Relaxed crystal structures

C2H6O2S (Cmcm), relaxed in r2SCAN+D4:
{"group": "Cmcm", "cell": {"a": 7.083, "b": 7.925, "c": 7.13}, "sites": [["C", "8f", 0, 0.2174, 0.0559], ["H", "8f", 0, 0.2962, 0.5692], ["H", "16h", 0.1265, 0.1399, 0.0623], ["O", "8g", 0.1744, 0.4512, 0.25], ["S", "4c", 0, 0.3546, 0.25]]}

S8O (Cmc21), relaxed in revPBE+D3:
{"group": "Cmc2_1", "cell": {"a": 13.566, "b": 7.855, "c": 7.661}, "sites": [["O", "4a", 0, 0.115, 0.5], ["S", "4a", 0, 0.0206, 0.3299], ["S", "8b", 0.1312, 0.1292, 0.1868], ["S", "8b", 0.1798, 0.2977, 0.3641], ["S", "8b", 0.1248, 0.539, 0.3021], ["S", "4a", 0, 0.5811, 0.4481]]}

C4H6S4 (P-1), relaxed in r2SCAN+D4:
{"group": "P-1", "cell": {"a": 8.477, "b": 7.201, "c": 3.948, "alpha": 59.18, "beta": 67.24, "gamma": 65.09}, "sites": [["C", "2i", 0.0886, 0.0093, -0.0218], ["C", "2i", 0.2981, 0.2408, -0.1052], ["S", "2i", 0.2739, 0.8032, -0.0289], ["S", "2i", 0.0726, 0.2649, -0.0586], ["H", "2i", 0.2932, 0.3996, -0.1246], ["H", "2i", 0.3472, 0.0993, 0.1584], ["H", "2i", 0.3836, 0.2179, 0.6226]]}

C6H8S3 (C2), relaxed in r2SCAN+D4:
{"group": "C2", "cell": {"a": 13.275, "b": 7.335, "c": 4.21, "beta": 95.39}, "sites": [["C", "4c", 0.0475, 0, 0.9308], ["C", "4c", 0.0809, 0.1738, 0.8802], ["C", "4c", 0.2174, 0.8889, 0.6717], ["H", "4c", 0.1485, 0.2148, 0.7773], ["H", "4c", 0.1937, 0.9582, 0.4482], ["H", "4c", 0.2357, 0.2723, 0.3753], ["H", "4c", 0.2385, 0.4802, 0.1645], ["S", "2a", 0, 0.3356, 0], ["S", "4c", 0.1096, 0.7981, 0.8456]]}

C8H10S2 (P1), relaxed in r2SCAN+D4:
{"group": "P1", "cell": {"a": 7.577, "b": 8.614, "c": 5.254, "alpha": 136.3, "beta": 71.71, "gamma": 87.64}, "sites": [["C", "1a", 0.6532, 0.7009, 0.2666], ["C", "1a", 0.5054, 0.6272, 0.3385], ["C", "1a", 0.8946, 0.4424, 0.1554], ["C", "1a", 0.5561, 0.4492, 0.3], ["C", "1a", 0.7508, 0.3621, 0.2153], ["C", "1a", 0.4884, 0.1476, 0.3321], ["C", "1a", 0.8476, 0.6091, 0.1738], ["C", "1a", 0.1027, 0.9339, 1.0029], ["S", "1a", 0.371, 0.345, 0.3533], ["S", "1a", 0.2594, 0.747, 0.4533], ["H", "1a", 0.5261, 0.2479, 0.5842], ["H", "1a", 0.0871, 0.1231, 0.2193], ["H", "1a", 0.6118, -0.1643, 0.2938], ["H", "1a", 0.3736, 0.0885, 0.3859], ["H", "1a", 0.9613, 0.6681, 0.1205], ["H", "1a", 0.6216, 0.9858, 1.0214], ["H", "1a", 1.0443, 0.3741, 0.0935], ["H", "1a", -0.2089, 1.2303, 1.1944], ["H", "1a", 0.1686, 0.8562, 1.0639], ["H", "1a", -0.0464, 0.9282, 1.0484]]}

C8H8S3 (P1), relaxed in r2SCAN+D4:
{"group": "P1", "cell": {"a": 8.772, "b": 7.43, "c": 3.988, "alpha": 95.11, "beta": 65.17, "gamma": 101.49}, "sites": [["C", "1a", 0.6029, 0.5343, 0.4], ["C", "1a", 0.4451, 0.4542, 0.3964], ["C", "1a", 0.4125, 0.267, 0.3157], ["C", "1a", 0.5357, 0.1585, 0.231], ["C", "1a", 0.6935, 0.2399, 0.2264], ["C", "1a", 0.7275, 0.4249, 0.309], ["C", "1a", 0.8405, 0.8104, 0.5176], ["C", "1a", 0.1188, 0.3712, 0.6105], ["S", "1a", 0.6299, 0.7663, 0.527], ["S", "1a", 0.2806, 0.5764, 0.4782], ["S", "1a", 0.2087, 0.1823, 0.3275], ["H", "1a", 0.8502, 0.4845, 0.3102], ["H", "1a", 0.7901, 0.1561, 0.1657], ["H", "1a", 0.5084, 0.0133, 0.1754], ["H", "1a", 0.8579, 0.951, 0.6167], ["H", "1a", 0.8496, 0.7197, 0.7062], ["H", "1a", 0.9394, 0.8003, 0.2399], ["H", "1a", 0.0813, 0.3411, 0.8999], ["H", "1a", 0.0085, 0.3908, 0.5682]]}

C8H10O2S2 (P1), relaxed in r2SCAN+D4:
{"group": "P1", "cell": {"a": 8.294, "b": 8.837, "c": 5.596, "alpha": 45.34, "beta": 64.13, "gamma": 90.42}, "sites": [["C", "1a", 0.5706, 0.5792, 0.2546], ["C", "1a", 0.5113, 0.4018, 0.3074], ["C", "1a", 0.765, 0.6622, 0.1385], ["C", "1a", 0.6432, 0.3182, 0.2373], ["C", "1a", 0.8938, 0.5747, 0.0772], ["C", "1a", 0.8351, 0.4043, 0.1211], ["C", "1a", 0.5397, 0.8772, 0.29], ["C", "1a", 0.112, 0.0394, 1.0596], ["S", "1a", 0.4076, 0.6905, 0.3295], ["S", "1a", 0.2616, 0.2587, 0.5017], ["O", "1a", 0.1892, 0.4332, 0.3357], ["O", "1a", 0.2639, 0.1303, 0.4289], ["H", "1a", 0.8185, 0.7992, 0.0903], ["H", "1a", 0.5915, 0.1836, 0.2793], ["H", "1a", 0.0418, 0.642, -0.0078], ["H", "1a", 0.9382, 0.3409, 0.0634], ["H", "1a", 0.4348, 0.9372, 0.3586], ["H", "1a", 0.5632, 0.7722, 0.5307], ["H", "1a", 0.6839, 0.037, 0.9679], ["H", "1a", -0.0489, -0.0325, 1.1946], ["H", "1a", 0.1523, 0.895, 0.1904], ["H", "1a", 0.1428, 0.1261, 1.1185]]}

C7H8S2 (P1), relaxed in r2SCAN+D4:
{"group": "P1", "cell": {"a": 7.583, "b": 8.405, "c": 5.468, "alpha": 136.5, "beta": 69.65, "gamma": 88.36}, "sites": [["C", "1a", 0.6532, 0.7009, 0.2666], ["C", "1a", 0.4951, 0.6299, 0.3227], ["C", "1a", 0.8673, 0.4336, 0.1877], ["C", "1a", 0.5259, 0.4502, 0.2957], ["C", "1a", 0.712, 0.3581, 0.2367], ["C", "1a", 0.4131, 0.15, 0.3291], ["C", "1a", 0.8397, 0.6018, 0.1956], ["S", "1a", 0.3277, 0.3528, 0.3317], ["S", "1a", 0.2619, 0.7679, 0.4177], ["H", "1a", 0.4232, 0.2575, 0.603], ["H", "1a", 0.6269, 0.839, 0.2883], ["H", "1a", 0.2914, 0.0871, 0.3495], ["H", "1a", 0.9618, 0.6575, 0.1504], ["H", "1a", 0.5599, 0.9824, 0.0363], ["H", "1a", 0.0107, 0.3582, 0.1397], ["H", "1a", 0.7368, 0.2254, 0.2261], ["H", "1a", 0.1346, 0.7518, 0.6362]]}

C7H8S2 (P1), relaxed in r2SCAN+D4:
{"group": "P1", "cell": {"a": 7.291, "b": 7.635, "c": 3.917, "alpha": 75.65, "beta": 83.16, "gamma": 64.01}, "sites": [["C", "1a", 0.4511, 0.5077, 0.3994], ["C", "1a", 0.5453, 0.3088, 0.36], ["C", "1a", 0.5585, 0.6254, 0.2903], ["C", "1a", 0.7361, 0.2368, 0.1972], ["C", "1a", 0.7498, 0.551, 0.1324], ["C", "1a", 0.838, 0.3576, 0.0797], ["C", "1a", 0.1602, 0.835, 0.6412], ["S", "1a", 0.2032, 0.5947, 0.579], ["S", "1a", 0.428, 0.1436, 0.5035], ["H", "1a", 0.4937, 0.7765, 0.3287], ["H", "1a", 0.8039, 0.0837, 0.1668], ["H", "1a", 0.8299, 0.6453, 0.0506], ["H", "1a", -0.0147, 0.3013, -0.0503], ["H", "1a", 1.009, 0.8933, 0.7612], ["H", "1a", 0.2735, 0.8202, 0.8175], ["H", "1a", 0.1604, 0.9376, 0.3925], ["H", "1a", 0.3312, 0.2164, 0.7878]]}
